Relaxed structures: Fm-3m TiN(100) on P-6m2 InSe(0001)

5 cells of TiN(100) on 3 of InSe(0001), with [001] along [11-20]; the film is strained by −1.1% and −4.9% in the plane and +1.2% along its normal. The learned potential PET-MAD placed the film on the substrate, for up to three pairs of terminations. DFT then relaxed up to 6 Å on each side of the interface, with the rest of the substrate held and the rest of the film rigid, and the same atoms of each slab alone.

The interface (24 In, 30 N, 24 Se and 30 Ti atoms), relaxed in r2SCAN+rVV10:
108
Lattice="4.026 0 0 -2.013 10.4598 0 0 0 57.6" pbc="T T F"
Se 0.005 0.007 6.56
Se 2.018 3.493 6.56
Se 0.005 6.98 6.56
In 0.005 2.331 7.832
In 2.018 5.817 7.832
In 0.005 9.304 7.832
In 0 2.324 10.621
In 2.013 5.811 10.621
In 0 9.298 10.621
Se 0 0 11.889
Se 2.013 3.487 11.889
Se 0 6.973 11.889
Se 2.013 1.162 15.011
Se 0 4.649 15.011
Se 2.013 8.135 15.011
In 0 0 16.279
In 2.013 3.487 16.279
In 0 6.973 16.279
In 0 0 19.066
In 2.013 3.487 19.066
In 0 6.973 19.066
Se 2.013 1.162 20.334
Se 0 4.649 20.334
Se 2.013 8.135 20.334
Se 0 0 23.456
Se 2.013 3.487 23.456
Se 0 6.973 23.456
In 0 2.324 24.724
In 2.013 5.811 24.724
In 0 9.298 24.724
In 0 2.324 27.512
In 2.013 5.811 27.512
In 0 9.298 27.512
Se 0 0 28.779
Se 2.013 3.487 28.779
Se 0 6.973 28.779
Se 2.013 1.162 31.901
Se 0 4.649 31.901
Se 2.013 8.135 31.901
In 2.014 3.486 33.153
In 0 6.979 33.167
In 2.013 10.458 33.154
In 2.05 3.413 35.937
In -1.989 10.414 35.939
In 0.032 6.979 35.963
Se 0.029 4.629 37.185
Se 2.031 1.066 37.267
Se 2.037 8.143 37.298
N -0.012 0.19 40.193
N 1.999 2.294 40.246
N 2 6.436 40.218
N -0.011 8.542 40.197
Ti 2.001 0.2 40.31
N -0.014 4.358 40.289
Ti 2.002 8.538 40.291
Ti -0.014 2.279 40.385
Ti 1.999 4.363 40.397
Ti -0.013 6.441 40.37
Ti -0.013 0.166 42.39
N 2 0.177 42.357
N -0.014 2.266 42.389
Ti 1.999 2.263 42.425
Ti -0.014 4.365 42.44
N 1.999 4.365 42.4
N -0.013 6.462 42.382
Ti 2 6.469 42.412
N 2.001 8.549 42.354
Ti -0.012 8.557 42.382
Ti 2 0.179 44.482
Ti -0.013 2.271 44.496
Ti 1.999 4.364 44.502
Ti -0.014 6.458 44.492
N -0.013 8.549 44.549
Ti 2 8.549 44.48
N -0.013 0.178 44.55
N 2 2.27 44.566
N -0.014 4.365 44.575
N 2 6.458 44.56
Ti -0.013 0.181 46.698
N 2.001 0.18 46.667
N -0.012 2.272 46.667
Ti 2 2.273 46.698
Ti -0.013 4.365 46.698
N 2.001 4.364 46.667
N -0.012 6.456 46.667
Ti 2 6.457 46.698
Ti -0.013 8.549 46.698
N 2.001 8.548 46.667
N -0.014 0.178 48.818
Ti 1.998 0.178 48.796
Ti -0.015 2.27 48.796
N 1.999 2.27 48.818
N -0.014 4.362 48.818
Ti 1.998 4.362 48.796
Ti -0.015 6.454 48.796
N 1.999 6.454 48.818
N -0.014 8.546 48.818
Ti 1.998 8.546 48.796
Ti -0.014 0.178 50.829
Ti 1.999 2.27 50.829
Ti -0.014 4.362 50.829
Ti 1.999 6.454 50.829
Ti -0.014 8.546 50.829
N 2 0.181 51.049
N -0.013 2.273 51.049
N 2 4.365 51.049
N -0.013 6.457 51.049
N 2 8.549 51.049

The strained slab of Fm-3m TiN(100) alone (30 N and 30 Ti atoms), relaxed in r2SCAN+rVV10:
60
Lattice="4.026 0 0 -2.013 10.4598 0 0 0 24" pbc="T T F"
N -0.014 0.18 6.573
N 1.999 2.272 6.573
N -0.014 4.364 6.573
N 1.999 6.456 6.573
N -0.014 8.548 6.573
Ti 1.999 0.18 6.765
Ti -0.014 2.272 6.764
Ti 1.999 4.364 6.765
Ti -0.014 6.456 6.764
Ti 1.999 8.548 6.765
Ti -0.014 0.18 8.804
N 1.999 0.18 8.77
N -0.014 2.272 8.769
Ti 1.999 2.272 8.804
Ti -0.014 4.364 8.804
N 1.999 4.364 8.77
N -0.014 6.456 8.769
Ti 1.999 6.456 8.804
Ti -0.014 8.548 8.804
N 1.999 8.548 8.77
N -0.014 0.181 10.947
Ti 1.999 0.181 10.878
Ti -0.014 2.273 10.878
N 1.999 2.273 10.947
N -0.014 4.365 10.947
Ti 1.999 4.365 10.878
Ti -0.014 6.457 10.878
N 1.999 6.457 10.947
N -0.014 8.549 10.947
Ti 1.999 8.549 10.878
Ti -0.014 0.181 13.087
N 2 0.18 13.056
N -0.013 2.272 13.056
Ti 1.999 2.273 13.087
Ti -0.014 4.365 13.087
N 2 4.364 13.056
N -0.013 6.456 13.056
Ti 1.999 6.457 13.087
Ti -0.014 8.549 13.087
N 2 8.548 13.056
N -0.015 0.178 15.207
Ti 1.996 0.178 15.185
Ti -0.016 2.27 15.185
N 1.998 2.27 15.207
N -0.015 4.362 15.207
Ti 1.996 4.362 15.185
Ti -0.016 6.454 15.185
N 1.998 6.454 15.207
N -0.015 8.546 15.207
Ti 1.996 8.546 15.185
Ti -0.015 0.178 17.218
Ti 1.998 2.27 17.218
Ti -0.015 4.362 17.218
Ti 1.998 6.454 17.218
Ti -0.015 8.546 17.218
N 1.999 0.181 17.438
N -0.014 2.273 17.438
N 1.999 4.365 17.438
N -0.014 6.457 17.438
N 1.999 8.549 17.438
